Relaxed point defects in SbPO5 (C2/c)

Each is one defect in a periodic cell, named by the atoms that it adds and removes. Nearby atoms may have rearranged, and its site needn't be the most stable one. Unless it was free, the lattice is the bulk crystal's, which may come from another functional.

One O vacancy (O49P10Sb10, charge +2), loosely relaxed in r2SCAN:
69
Lattice="-6.5261 -4.0449 6.3073 -7.0599 -4.0449 -6.3887 3.1296 -8.0898 -6.3277" pbc="T T T"
O -3.687 -8.565 -8.979
O -7.075 -12.584 -8.901
O -1.967 -10.34 -8.793
P -2.983 -9.494 -7.997
O 0.49 -8.933 -7.967
O -6.272 -8.792 -7.978
P -6.318 -13.488 -7.935
O -3.996 -10.379 -7.271
O -2.223 -8.678 -6.957
O -5.549 -12.619 -6.945
Sb -3.704 -12.129 -6.383
Sb -0.382 -8.25 -6.419
Sb -6.97 -8.067 -6.341
O 1.469 -7.529 -5.851
O -8.421 -11.559 -5.842
O -5.135 -7.533 -5.809
O -10.302 -13.865 -5.613
O -0.036 -9.971 -5.547
O -6.661 -9.836 -5.477
O -3.369 -5.795 -5.486
O -4.401 -11.411 -4.757
P -7.685 -10.721 -4.769
O -1.046 -7.439 -4.81
P -4.37 -6.716 -4.779
O -7.713 -7.352 -4.719
O 1.234 -5.752 -4.074
O -2.007 -9.963 -3.957
O -8.705 -9.889 -3.987
O -5.35 -5.852 -3.944
O -7.025 -11.712 -3.834
O -3.642 -7.655 -3.826
Sb -5.208 -12.181 -3.198
Sb -8.612 -8.064 -3.192
Sb -1.821 -8.13 -3.202
Sb -4.972 -4.098 -3.103
O -3.179 -4.39 -2.484
O -11.804 -10.286 -2.436
O -5.121 -10.344 -2.391
O -8.457 -6.263 -2.399
O -1.572 -6.307 -2.389
O -6.761 -8.431 -2.289
O -9.446 -8.823 -1.655
O -6.134 -4.724 -1.75
P -6.167 -9.608 -1.569
O -2.693 -8.793 -1.596
P -2.48 -5.406 -1.562
O -7.225 -10.519 -0.976
O -3.588 -6.242 -0.87
O -10.453 -6.279 -0.843
O -0.215 -2.25 -0.796
O -12.04 -8.582 -0.628
O -1.735 -4.625 -0.499
O -5.329 -9.089 -0.257
Sb -10.198 -8.085 -0.062
Sb -3.157 -7.942 0.037
O -8.35 -7.633 0.546
O -4.971 -3.577 0.521
O -6.574 -5.864 0.679
P -4.723 -10.176 0.882
O -11.043 -7.353 1.541
O -4.158 -7.3 1.519
P -7.567 -6.723 1.486
P -4.18 -2.758 1.549
O -8.564 -5.848 2.254
O -6.786 -7.574 2.482
O -3.389 -3.684 2.462
Sb -4.973 -8.016 3.145
O -6.516 -4.48 3.81
P -5.746 -5.394 4.761

One O vacancy (O49P10Sb10, charge +1, atomic moments summing to 0.8 μB), loosely relaxed in r2SCAN:
69
Lattice="-6.5261 -4.0449 6.3073 -7.0599 -4.0449 -6.3887 3.1296 -8.0898 -6.3277" pbc="T T T"
O -3.685 -8.53 -8.902
O -7.078 -12.476 -8.83
O -1.915 -10.278 -8.709
O 0.492 -8.925 -7.953
O -6.305 -8.837 -7.999
P -6.32 -13.467 -7.945
P -2.963 -9.487 -7.944
O -3.989 -10.397 -7.254
O -5.545 -12.68 -6.895
O -2.247 -8.665 -6.857
Sb -0.381 -8.243 -6.406
Sb -7.005 -8.078 -6.387
O -5.148 -7.564 -5.897
O 1.492 -7.528 -5.877
O -8.419 -11.573 -5.829
O -10.282 -13.854 -5.668
O -3.363 -5.85 -5.554
O -0.012 -9.953 -5.515
O -6.68 -9.839 -5.502
P -7.685 -10.722 -4.768
O -7.72 -7.363 -4.753
O -0.972 -7.404 -4.788
P -4.366 -6.772 -4.841
O -4.413 -11.413 -4.748
O 1.301 -5.777 -4.071
O -8.695 -9.878 -3.989
O -3.61 -7.777 -3.969
O -5.318 -5.974 -3.962
O -1.94 -9.943 -3.885
O -7.015 -11.702 -3.829
Sb -5.201 -12.198 -3.192
Sb -12.021 -12.088 -3.225
Sb -1.818 -8.077 -3.209
Sb -8.592 -8.038 -3.198
Sb -5.279 -4.056 -3.231
O -11.819 -10.29 -2.456
O -8.469 -6.199 -2.482
O -1.704 -6.235 -2.453
O -3.42 -4.392 -2.494
O -5.116 -10.352 -2.38
O -6.745 -8.431 -2.295
O -9.402 -8.816 -1.661
P -6.167 -9.613 -1.566
O -2.714 -8.743 -1.614
P -2.622 -5.33 -1.616
O -6.055 -4.84 -1.586
O -7.236 -10.528 -0.998
O -10.452 -6.317 -0.94
O -3.625 -6.22 -0.819
O -0.224 -2.247 -0.819
O -12.016 -8.603 -0.631
O -1.796 -4.557 -0.586
O -5.353 -9.094 -0.245
Sb -10.158 -8.094 -0.059
Sb -3.156 -7.911 0.031
Sb -6.81 -4.065 -0.029
O -8.285 -7.606 0.508
O -4.971 -3.539 0.583
O -6.523 -5.847 0.817
P -4.695 -10.18 0.864
O -10.879 -7.326 1.511
O -4.142 -7.324 1.543
P -7.545 -6.742 1.524
P -4.154 -2.741 1.585
O -8.547 -5.886 2.311
O -6.789 -7.646 2.497
O -3.364 -3.695 2.47
O -6.506 -4.457 3.824
P -5.74 -5.392 4.759

One Sb vacancy (O50P10Sb9, charge -5), loosely relaxed in r2SCAN:
69
Lattice="-6.5261 -4.0449 6.3073 -7.0599 -4.0449 -6.3887 3.1296 -8.0898 -6.3277" pbc="T T T"
P -4.619 -10.775 -11.129
O -3.964 -11.796 -10.094
O -6.918 -12.623 -9.014
O -3.633 -8.505 -8.758
O -1.911 -10.331 -8.707
P -6.226 -13.508 -8.01
O -6.272 -8.76 -8.027
P -2.88 -9.463 -7.889
O 0.503 -8.855 -7.921
O -3.872 -10.382 -7.143
O -5.454 -12.664 -6.991
O -2.08 -8.688 -6.854
Sb -7.102 -8.066 -6.454
Sb -0.229 -8.112 -6.287
O -8.296 -11.584 -5.999
O -5.251 -7.487 -5.892
O 1.582 -7.672 -5.674
O -3.455 -5.796 -5.6
O -10.139 -14.053 -5.529
O -6.691 -9.722 -5.473
P -7.76 -10.755 -4.938
P -4.448 -6.715 -4.855
O -4.4 -11.414 -4.772
O -7.833 -7.32 -4.822
O -1.055 -7.414 -4.717
O -8.819 -9.892 -4.151
O -2.016 -9.924 -4.161
O -3.697 -7.676 -3.987
O -5.417 -5.849 -4.035
O 1.413 -5.944 -3.871
O -7.031 -11.559 -3.811
Sb -8.6 -8.16 -3.272
Sb -5.255 -12.066 -3.166
Sb -5.228 -4.044 -3.209
Sb -1.869 -8.102 -3.089
O -6.825 -8.665 -2.627
O -3.363 -4.383 -2.647
O -1.681 -6.19 -2.485
O -8.37 -6.361 -2.399
O -11.839 -10.299 -2.274
O -5.037 -10.332 -2.286
O -2.596 -8.968 -1.685
O -9.454 -8.808 -1.664
P -2.707 -5.404 -1.614
O -6.023 -4.798 -1.628
P -6.094 -9.466 -1.499
O -7.16 -10.498 -0.96
O -10.389 -6.268 -0.922
O -3.714 -6.171 -0.907
O -1.849 -4.463 -0.68
O -0.287 -2.15 -0.749
O -12.106 -8.467 -0.642
O -5.555 -8.634 -0.441
Sb -10.235 -8.037 -0.086
Sb -6.748 -4.096 -0.019
O -4.877 -3.667 0.535
O -8.399 -7.559 0.554
O -3.112 -1.893 0.721
O -6.594 -5.865 0.814
O -10.96 -7.334 1.519
P -4.141 -2.727 1.504
O -4.201 -7.212 1.638
P -7.628 -6.715 1.574
O -8.615 -5.775 2.291
O -3.389 -3.586 2.526
O -6.937 -7.602 2.578
Sb -4.924 -8.073 3.036
O -6.535 -4.501 3.756
P -5.784 -5.36 4.777

One P vacancy (O50P9Sb10, charge -5), loosely relaxed in r2SCAN:
69
Lattice="-6.5261 -4.0449 6.3073 -7.0599 -4.0449 -6.3887 3.1296 -8.0898 -6.3277" pbc="T T T"
O -4.108 -11.788 -9.778
O -7.022 -12.626 -8.962
O -3.664 -8.524 -8.768
O -1.87 -10.343 -8.66
O 0.328 -8.944 -8.115
P -6.238 -13.465 -7.979
P -2.821 -9.429 -7.893
O -6.328 -8.832 -7.937
O -5.49 -12.568 -7.002
O -3.771 -10.305 -7.022
O -2.007 -8.561 -6.935
Sb -7.1 -8.052 -6.422
Sb -0.062 -8.085 -6.354
O 1.692 -7.648 -6.168
O -8.503 -11.361 -5.976
O -5.233 -7.573 -5.831
O -0.057 -9.994 -5.558
O -3.458 -5.865 -5.585
O -9.787 -13.77 -5.448
O -6.738 -9.734 -5.417
O -4.447 -11.437 -4.783
P -7.801 -10.686 -4.843
O -1.069 -7.415 -4.809
O -7.884 -7.326 -4.819
P -4.454 -6.748 -4.814
O -4.416 -3.398 -4.745
O 1.018 -5.73 -4.141
O -8.809 -9.858 -4.008
O -2.022 -9.911 -3.986
O -5.426 -5.925 -3.998
O -7.101 -11.656 -3.914
O -3.676 -7.692 -3.91
Sb 1.54 -4.224 -3.282
Sb -5.28 -12.156 -3.208
Sb -8.586 -8.07 -3.196
Sb -1.814 -8.055 -3.207
Sb -5.47 -4.03 -3.204
O -6.754 -8.495 -2.602
O -5.068 -10.308 -2.512
O -1.67 -6.221 -2.451
O -3.495 -4.54 -2.549
O -11.865 -10.427 -2.421
O -8.357 -6.281 -2.375
O -2.587 -8.787 -1.663
P -6.008 -9.455 -1.629
O -9.39 -8.799 -1.619
P -2.7 -5.429 -1.61
O -5.82 -4.878 -1.438
O -7.067 -10.326 -0.971
O -10.345 -6.268 -0.863
O -12.014 -8.562 -0.784
O -3.593 -6.391 -0.845
O -0.253 -2.19 -0.789
O -5.21 -8.572 -0.709
O -1.906 -4.534 -0.62
Sb -10.217 -8.083 -0.046
Sb -6.746 -4.07 -0.03
Sb -3.334 -8.235 0.103
O -8.35 -7.671 0.588
O -4.928 -3.702 0.749
O -6.637 -5.883 0.786
O -4.156 -7.231 1.58
P -7.651 -6.722 1.574
P -4.157 -2.712 1.603
O -8.72 -5.777 2.14
O -3.381 -3.54 2.645
O -6.952 -7.44 2.686
O -6.535 -4.573 3.688
P -5.754 -5.443 4.683

One P vacancy (O50P9Sb10, charge -4, atomic moments summing to 0.9 μB), loosely relaxed in r2SCAN:
69
Lattice="-6.5261 -4.0449 6.3073 -7.0599 -4.0449 -6.3887 3.1296 -8.0898 -6.3277" pbc="T T T"
O -4.107 -11.801 -9.79
O -7.045 -12.63 -8.927
O -3.622 -8.468 -8.752
O -1.877 -10.324 -8.677
O 0.318 -8.934 -8.106
P -6.239 -13.481 -7.969
O -6.292 -8.814 -8.008
P -2.811 -9.423 -7.882
O -5.485 -12.58 -7.002
O -3.787 -10.298 -7.044
O -2.007 -8.577 -6.895
Sb -7.083 -8.076 -6.453
Sb -0.068 -8.094 -6.336
O 1.684 -7.665 -6.134
O -8.576 -11.486 -5.921
O -5.234 -7.621 -5.814
O -3.469 -5.89 -5.585
O -0.068 -9.995 -5.529
O -6.795 -9.815 -5.54
O -10.19 -13.699 -5.288
P -7.826 -10.73 -4.858
O -4.457 -11.449 -4.782
O -7.88 -7.371 -4.846
O -1.028 -7.411 -4.755
P -4.459 -6.773 -4.804
O -4.47 -3.369 -4.781
O 1.379 -5.642 -4.279
O -8.807 -9.877 -4.027
O -5.424 -5.941 -3.991
O -7.087 -11.674 -3.935
O -2.031 -9.927 -3.94
O -3.674 -7.711 -3.893
Sb -11.95 -12.181 -3.34
Sb -5.276 -12.167 -3.199
Sb -8.594 -8.083 -3.212
Sb -1.828 -8.085 -3.182
Sb -5.47 -4.033 -3.21
O -6.764 -8.534 -2.641
O -3.469 -4.521 -2.61
O -5.062 -10.318 -2.485
O -11.822 -10.369 -2.399
O -8.37 -6.292 -2.386
O -1.66 -6.241 -2.449
P -2.685 -5.397 -1.656
P -6.026 -9.461 -1.636
O -9.383 -8.809 -1.621
O -2.614 -8.783 -1.596
O -5.795 -4.859 -1.437
O -7.068 -10.32 -0.944
O -3.608 -6.329 -0.88
O -12.022 -8.54 -0.756
O -10.34 -6.28 -0.841
O -0.235 -2.21 -0.803
O -5.256 -8.523 -0.731
O -1.883 -4.517 -0.669
Sb -10.201 -8.103 -0.037
Sb -6.751 -4.065 -0.038
Sb -3.436 -8.116 0.072
O -8.342 -7.705 0.612
O -6.638 -5.892 0.759
O -4.948 -3.692 0.761
O -4.166 -7.088 1.567
P -7.611 -6.751 1.566
P -4.167 -2.719 1.623
O -8.658 -5.837 2.21
O -6.853 -7.518 2.619
O -3.392 -3.564 2.651
O -6.528 -4.562 3.699
P -5.751 -5.413 4.704

One interstitial O atom (O51P10Sb10, charge -2), loosely relaxed in r2SCAN:
71
Lattice="-6.5261 -4.0449 6.3073 -7.0599 -4.0449 -6.3887 3.1296 -8.0898 -6.3277" pbc="T T T"
P -4.705 -10.795 -11.167
O -3.953 -11.817 -10.316
O -7.073 -12.637 -9.045
O -2.069 -10.247 -8.821
O -3.797 -8.416 -8.782
P -6.278 -13.45 -8.019
O 0.371 -8.864 -7.985
O -6.415 -8.714 -8.032
P -3.002 -9.397 -7.933
O -5.499 -12.434 -7.208
O -3.934 -10.32 -7.15
O -2.171 -8.573 -6.944
Sb -0.312 -8.059 -6.405
Sb -7.093 -8.022 -6.397
Sb -3.707 -12.152 -6.33
O -8.589 -11.61 -5.863
O -5.223 -7.608 -5.772
O 1.521 -7.536 -5.787
O -10.225 -13.957 -5.623
O -6.853 -9.837 -5.607
O -0.049 -9.845 -5.542
O -3.451 -5.837 -5.546
P -7.842 -10.743 -4.839
O -7.861 -7.321 -4.8
O -1.065 -7.323 -4.798
P -4.449 -6.719 -4.8
O -4.338 -11.358 -4.712
O -8.864 -9.852 -4.097
O -2.056 -9.868 -4.037
O -5.427 -5.863 -3.985
O 1.489 -5.901 -3.859
O -7.108 -11.593 -3.837
O -3.689 -7.635 -3.836
Sb -5.235 -12.387 -3.297
Sb -8.632 -8.085 -3.23
Sb -1.845 -8.071 -3.227
Sb -5.273 -4.024 -3.213
O -6.789 -8.537 -2.601
O -3.419 -4.468 -2.557
O -5.137 -10.43 -2.466
O -11.969 -10.22 -2.531
O -8.412 -6.277 -2.425
O -1.656 -6.254 -2.406
P -6.017 -9.496 -1.678
O -9.439 -8.795 -1.658
O -2.591 -8.817 -1.632
P -2.645 -5.382 -1.609
O -6.023 -4.733 -1.622
O -7.062 -10.293 -0.86
O -3.636 -6.294 -0.87
O -10.382 -6.224 -0.88
O -5.198 -8.62 -0.714
O -0.184 -2.118 -0.652
O -11.946 -8.581 -0.626
O -1.89 -4.507 -0.612
Sb -3.388 -8.102 -0.046
Sb -10.152 -8.036 -0.029
O -4.933 -3.526 0.53
O -8.385 -7.644 0.61
O -6.544 -5.849 0.744
O -10.992 -7.338 1.545
O -8.866 -5.502 1.483
P -4.181 -2.656 1.527
O -4.022 -7.364 1.579
P -7.647 -6.634 1.619
O -6.654 -7.924 1.984
O -3.416 -3.54 2.511
Sb -5.072 -8.021 3.055
O -7.601 -6.246 3.173
O -6.544 -4.192 4.05
P -5.788 -5.29 4.771

One interstitial O atom (O51P10Sb10, charge -1, atomic moments summing to 0.9 μB), loosely relaxed in r2SCAN:
71
Lattice="-6.5261 -4.0449 6.3073 -7.0599 -4.0449 -6.3887 3.1296 -8.0898 -6.3277" pbc="T T T"
P -4.672 -10.822 -11.185
O -3.936 -11.861 -10.344
O -7.059 -12.558 -8.966
O -2.037 -10.278 -8.826
O -3.74 -8.423 -8.785
P -6.3 -13.443 -7.975
O -6.397 -8.73 -8.047
P -2.964 -9.422 -7.941
O -3.931 -10.34 -7.194
O -5.532 -12.539 -7.028
O -2.132 -8.61 -6.942
Sb -0.291 -8.058 -6.398
Sb -7.099 -8.011 -6.42
Sb -3.701 -12.134 -6.311
O -8.566 -11.605 -5.857
O -5.23 -7.593 -5.804
O 1.548 -7.54 -5.818
O -10.208 -13.966 -5.638
O -0.04 -9.851 -5.56
O -6.858 -9.809 -5.62
O -3.477 -5.822 -5.59
P -7.873 -10.678 -4.859
O -4.433 -11.232 -4.787
O -7.846 -7.291 -4.812
O -1.032 -7.315 -4.792
P -4.452 -6.721 -4.82
O -8.896 -9.788 -4.136
O -2.036 -9.841 -4.026
O -5.425 -5.883 -3.986
O -3.664 -7.633 -3.881
O -7.144 -11.491 -3.805
O 1.528 -5.953 -3.848
Sb -5.301 -12.073 -3.286
Sb -8.638 -8.035 -3.24
Sb -1.83 -8.042 -3.215
Sb -5.282 -4.054 -3.205
O -1.204 -2.942 -3.112
O -11.969 -10.288 -2.559
O -6.799 -8.495 -2.584
O -3.46 -4.485 -2.539
O -5.063 -10.293 -2.409
O -8.435 -6.238 -2.419
O -1.663 -6.228 -2.411
O -6.091 -12.837 -1.699
O -9.423 -8.779 -1.664
P -6.032 -9.408 -1.625
O -2.609 -8.803 -1.643
P -2.654 -5.372 -1.6
O -6.061 -4.756 -1.602
O -7.045 -10.281 -0.863
O -10.436 -6.233 -0.893
O -12.008 -8.501 -0.787
O -3.625 -6.288 -0.842
O -5.223 -8.547 -0.656
O -0.205 -2.119 -0.717
O -1.895 -4.489 -0.612
Sb -10.201 -8.037 -0.067
Sb -3.365 -8.096 -0.044
O -8.423 -7.523 0.558
O -4.949 -3.517 0.553
O -6.571 -5.78 0.93
O -11.014 -7.373 1.524
P -4.178 -2.637 1.53
O -3.955 -7.381 1.601
P -7.64 -6.725 1.652
O -6.525 -7.988 1.85
O -8.783 -5.54 1.922
O -3.42 -3.518 2.518
Sb -5 -8.092 3.049
O -6.608 -4.411 3.786
P -5.801 -5.334 4.687

One interstitial Sb atom (O50P10Sb11, charge +5), loosely relaxed in r2SCAN:
71
Lattice="-6.5261 -4.0449 6.3073 -7.0599 -4.0449 -6.3887 3.1296 -8.0898 -6.3277" pbc="T T T"
P -4.692 -10.742 -11.147
O -3.954 -11.648 -10.153
O -6.951 -12.587 -9.003
O -3.75 -8.61 -8.807
O -2.032 -10.406 -8.475
P -6.216 -13.481 -7.991
O -6.295 -8.831 -7.93
P -2.886 -9.335 -7.825
O 0.477 -8.942 -7.841
O -5.444 -12.542 -7.035
O -2.102 -8.383 -6.955
O -3.824 -10.138 -6.708
Sb -7.242 -8.028 -6.498
Sb -0.232 -8.035 -6.302
O -8.482 -11.529 -5.895
O 1.603 -7.586 -5.753
O -5.204 -7.828 -5.671
O -10.183 -13.927 -5.589
O -3.488 -5.893 -5.642
O -0.174 -9.858 -5.493
O -6.589 -9.86 -5.385
O -7.887 -7.341 -4.852
O -4.454 -11.558 -4.799
P -7.762 -10.807 -4.767
Sb -4.471 -9.591 -4.796
O -1.084 -7.277 -4.76
P -4.461 -6.681 -4.825
O -2.311 -9.859 -4.175
O -8.731 -9.881 -4.047
O -5.452 -5.879 -4.045
O 1.349 -5.837 -3.995
O -3.719 -7.811 -3.943
O -7.065 -11.789 -3.832
Sb -5.255 -3.997 -3.258
Sb -8.673 -8.052 -3.24
Sb -5.309 -12.352 -3.123
Sb -1.683 -8.017 -3.114
O -5.055 -10.153 -2.867
O -6.772 -8.403 -2.625
O -3.443 -4.501 -2.61
O -11.855 -10.318 -2.477
O -8.366 -6.275 -2.429
O -1.653 -6.208 -2.406
P -5.992 -9.34 -1.74
O -9.415 -8.834 -1.675
O -5.998 -4.884 -1.728
O -2.569 -8.83 -1.645
P -2.712 -5.401 -1.626
O -6.855 -10.414 -1.106
O -3.67 -6.343 -0.898
O -10.353 -6.216 -0.863
O -0.218 -2.168 -0.796
O -5.115 -8.651 -0.746
O -12.032 -8.513 -0.731
O -1.98 -4.529 -0.59
Sb -10.201 -8.045 -0.117
Sb -6.706 -4.27 -0.125
Sb -3.319 -8.089 -0.006
O -8.341 -7.715 0.536
O -4.964 -3.683 0.582
O -6.565 -5.955 0.802
O -10.96 -7.332 1.496
P -7.595 -6.853 1.533
P -4.269 -2.713 1.532
O -4.119 -7.363 1.571
O -8.61 -5.937 2.26
O -6.848 -7.693 2.551
O -3.526 -3.467 2.62
Sb -4.99 -8.091 3.123
O -6.557 -4.461 3.741
P -5.739 -5.364 4.699

One interstitial Sb atom (O50P10Sb11, charge +3), loosely relaxed in r2SCAN:
71
Lattice="-6.5261 -4.0449 6.3073 -7.0599 -4.0449 -6.3887 3.1296 -8.0898 -6.3277" pbc="T T T"
P -4.668 -10.784 -11.135
O -3.91 -11.752 -10.228
O -1.932 -10.34 -8.957
O -3.603 -8.518 -8.956
O -7.075 -12.641 -8.845
P -2.867 -9.447 -8.002
O -6.259 -8.806 -7.992
P -6.249 -13.458 -7.884
O -3.826 -10.392 -7.291
O -2.031 -8.659 -7.026
O -5.511 -12.556 -6.905
Sb -0.221 -8.074 -6.355
Sb -7.047 -8.003 -6.443
Sb -3.625 -12.109 -6.309
O -8.601 -11.575 -5.777
O -5.175 -7.641 -5.824
O 1.65 -7.516 -5.822
O -6.809 -9.798 -5.627
O -10.115 -13.877 -5.506
O 0.002 -9.867 -5.545
O -3.378 -5.939 -5.528
Sb -7.837 -13.621 -4.812
O -4.42 -11.306 -4.773
P -7.811 -10.61 -4.843
O -0.987 -7.357 -4.756
O -7.791 -7.253 -4.84
P -4.413 -6.829 -4.799
O -4.436 -3.528 -4.8
O -8.835 -9.784 -4.098
O -2.014 -9.877 -3.996
O -5.425 -5.957 -4.021
O 1.426 -5.854 -3.964
O -7.026 -11.541 -3.875
O -3.667 -7.71 -3.814
Sb -8.577 -8.003 -3.277
Sb -5.105 -12.018 -3.151
Sb -1.815 -8.086 -3.184
Sb -5.291 -4.246 -3.128
O -6.756 -8.522 -2.621
O -3.401 -4.468 -2.589
O -11.746 -10.318 -2.45
O -4.962 -10.243 -2.354
O -1.637 -6.261 -2.407
O -8.415 -6.288 -2.294
O -5.998 -12.836 -1.68
O -9.31 -8.878 -1.73
P -6.032 -9.411 -1.618
P -2.594 -5.357 -1.625
O -6.066 -4.877 -1.551
O -2.583 -8.793 -1.55
O -7.022 -10.332 -0.89
O -3.625 -6.203 -0.848
O -0.174 -2.158 -0.841
O -11.942 -8.531 -0.729
O -1.825 -4.464 -0.664
O -5.301 -8.533 -0.59
O -10.324 -6.273 -0.629
Sb -10.069 -8.286 -0.142
Sb -3.484 -7.99 -0.075
O -8.335 -7.659 0.613
O -4.906 -3.542 0.57
O -6.588 -5.83 0.812
O -4.174 -7.318 1.557
P -7.574 -6.729 1.555
P -4.136 -2.649 1.555
O -8.638 -5.779 2.242
O -3.369 -3.522 2.549
O -6.827 -7.554 2.586
Sb -4.951 -8.071 3.137
O -6.419 -4.472 3.702
P -5.67 -5.376 4.688

One interstitial Sb atom (O50P10Sb11, charge +4, atomic moments summing to 0.9 μB), loosely relaxed in r2SCAN:
71
Lattice="-6.5261 -4.0449 6.3073 -7.0599 -4.0449 -6.3887 3.1296 -8.0898 -6.3277" pbc="T T T"
P -4.642 -10.788 -11.115
O -3.907 -11.757 -10.194
O -1.917 -10.252 -9.062
O -3.608 -8.464 -8.96
O -7.091 -12.635 -8.833
P -2.854 -9.391 -8.029
O -6.254 -8.815 -7.992
P -6.248 -13.416 -7.866
O -3.771 -10.391 -7.345
O -1.998 -8.643 -7.048
O -5.492 -12.498 -6.924
Sb -7.041 -8.017 -6.441
Sb -3.614 -12.085 -6.307
Sb -0.194 -8.075 -6.343
O -5.176 -7.656 -5.811
O 1.691 -7.495 -5.827
O -8.59 -11.714 -5.726
O -6.828 -9.856 -5.639
O -10.046 -13.878 -5.459
O 0.018 -9.868 -5.537
O -3.389 -5.926 -5.519
Sb -7.838 -13.619 -4.813
O -4.433 -11.302 -4.77
P -7.818 -10.655 -4.84
O -0.974 -7.352 -4.755
O -7.792 -7.281 -4.836
P -4.422 -6.825 -4.794
O -4.431 -3.489 -4.796
O -8.83 -9.837 -4.087
O -2.014 -9.871 -4.001
O -5.435 -5.933 -4.037
O 1.447 -5.839 -3.977
O -7.052 -11.682 -3.912
O -3.675 -7.692 -3.798
Sb -8.596 -8.012 -3.281
Sb -1.821 -8.08 -3.192
Sb -5.077 -12.032 -3.138
Sb -5.286 -4.24 -3.117
O -6.78 -8.536 -2.633
O -3.399 -4.457 -2.582
O -11.737 -10.315 -2.447
O -4.985 -10.242 -2.38
O -1.635 -6.26 -2.407
O -8.46 -6.311 -2.244
O -5.97 -12.849 -1.67
O -9.333 -8.888 -1.74
P -6.055 -9.422 -1.63
O -2.593 -8.802 -1.554
P -2.586 -5.353 -1.622
O -6.048 -4.873 -1.537
O -7.03 -10.352 -0.903
O -3.604 -6.2 -0.827
O -0.157 -2.161 -0.825
O -11.941 -8.513 -0.724
O -1.817 -4.462 -0.661
O -5.327 -8.543 -0.599
O -10.323 -6.192 -0.527
Sb -10.07 -8.284 -0.146
Sb -3.519 -8.003 -0.099
O -8.331 -7.676 0.587
O -4.9 -3.534 0.565
O -6.619 -5.811 0.825
O -4.19 -7.322 1.539
P -7.6 -6.734 1.538
P -4.132 -2.643 1.555
O -8.717 -5.783 2.192
O -3.378 -3.53 2.549
O -6.861 -7.527 2.6
Sb -4.967 -8.057 3.135
O -6.403 -4.481 3.699
P -5.661 -5.38 4.698

One interstitial Sb atom (O50P10Sb11, charge +2, atomic moments summing to 0.9 μB), loosely relaxed in r2SCAN:
71
Lattice="-6.5261 -4.0449 6.3073 -7.0599 -4.0449 -6.3887 3.1296 -8.0898 -6.3277" pbc="T T T"
P -4.734 -10.769 -11.131
O -4.046 -11.722 -10.191
O -1.863 -10.135 -8.961
O -7.036 -12.649 -8.891
O -3.658 -8.465 -8.931
P -2.855 -9.372 -8.008
O -6.259 -8.817 -8
P -6.233 -13.47 -7.906
O -3.752 -10.399 -7.317
O -2.086 -8.556 -6.982
O -5.511 -12.56 -6.918
Sb -7.018 -8.024 -6.439
Sb -0.247 -8.043 -6.359
O -5.126 -7.702 -5.866
O 1.614 -7.475 -5.866
O -8.612 -11.554 -5.782
O -0.015 -9.854 -5.57
O -6.791 -9.814 -5.61
O -3.377 -5.953 -5.582
O -10.154 -13.873 -5.486
O -7.773 -7.257 -4.852
O -4.442 -11.294 -4.777
P -7.819 -10.617 -4.845
P -4.381 -6.863 -4.839
O -4.4 -3.548 -4.841
Sb -7.866 -13.691 -4.699
O -0.978 -7.347 -4.742
O -8.832 -9.77 -4.106
O -5.422 -6.053 -4.06
O -2.004 -9.882 -3.993
O 1.336 -5.798 -4.026
O -7.049 -11.531 -3.849
O -3.616 -7.726 -3.847
Sb -8.561 -7.994 -3.285
Sb -5.141 -12.01 -3.158
Sb -1.786 -8.101 -3.169
Sb -5.322 -4.362 -3.057
O -6.74 -8.516 -2.642
O -3.294 -4.527 -2.617
O -11.782 -10.298 -2.488
O -4.964 -10.239 -2.356
O -8.375 -6.277 -2.327
O -1.55 -6.315 -2.35
O -6.023 -12.813 -1.674
O -9.297 -8.876 -1.745
P -6.024 -9.392 -1.623
P -2.534 -5.387 -1.622
O -2.577 -8.815 -1.55
O -6.086 -5.049 -1.422
O -7.025 -10.292 -0.889
O -3.588 -6.229 -0.865
O -11.946 -8.53 -0.758
O -0.168 -2.174 -0.835
O -10.316 -6.291 -0.718
O -5.284 -8.505 -0.617
O -1.792 -4.506 -0.621
Sb -10.066 -8.263 -0.165
Sb -3.458 -8.001 -0.062
Sb -6.76 -4.027 0.032
O -8.305 -7.622 0.583
O -4.905 -3.548 0.584
O -6.591 -5.784 0.962
O -4.198 -7.306 1.544
P -4.129 -2.645 1.546
P -7.601 -6.726 1.594
O -8.693 -5.793 2.278
O -3.348 -3.507 2.537
O -6.885 -7.571 2.633
Sb -4.985 -8.058 3.122
O -6.465 -4.466 3.717
P -5.692 -5.37 4.682
